Relaxed crystal structures

CrAu2 (P6/mmm), relaxed in PBE:
{"group": "P6/mmm", "cell": {"a": 4.678, "c": 2.756}, "sites": [["Cr", "1a", 0, 0, 0], ["Au", "2d", "1/3", "2/3", 0.5]]}

VAu2 (P6/mmm), relaxed in PBE:
{"group": "P6/mmm", "cell": {"a": 4.617, "c": 2.692}, "sites": [["V", "1a", 0, 0, 0], ["Au", "2d", "1/3", "2/3", 0.5]]}

MnHg2 (P6/mmm), relaxed in PBE:
{"group": "P6/mmm", "cell": {"a": 4.866, "c": 3.026}, "sites": [["Mn", "1a", 0, 0, 0], ["Hg", "2d", "1/3", "2/3", 0.5]]}

Hg (P6/mmm), no spin, relaxed in PBE:
{"group": "P6/mmm", "cell": {"a": 5.582, "c": 3.288}, "sites": [["Hg", "1a", 0, 0, 0], ["Hg", "2d", "1/3", "2/3", 0.5]]}

MnZn2 (P6/mmm), relaxed in PBE:
{"group": "P6/mmm", "cell": {"a": 4.272, "c": 2.683}, "sites": [["Mn", "1a", 0, 0, 0], ["Zn", "2d", "1/3", "2/3", 0.5]]}

MnAu2 (Cmmm), relaxed in PBE:
{"group": "Cmmm", "cell": {"a": 3.017, "b": 11.989, "c": 2.96}, "sites": [["Mn", "2a", 0, 0, 0], ["Au", "4j", 0, 0.3522, 0.5]]}

Mn (P6/mmm), relaxed in PBE:
{"group": "P6/mmm", "cell": {"a": 3.961, "c": 2.458}, "sites": [["Mn", "1a", 0, 0, 0], ["Mn", "2d", "1/3", "2/3", 0.5]]}
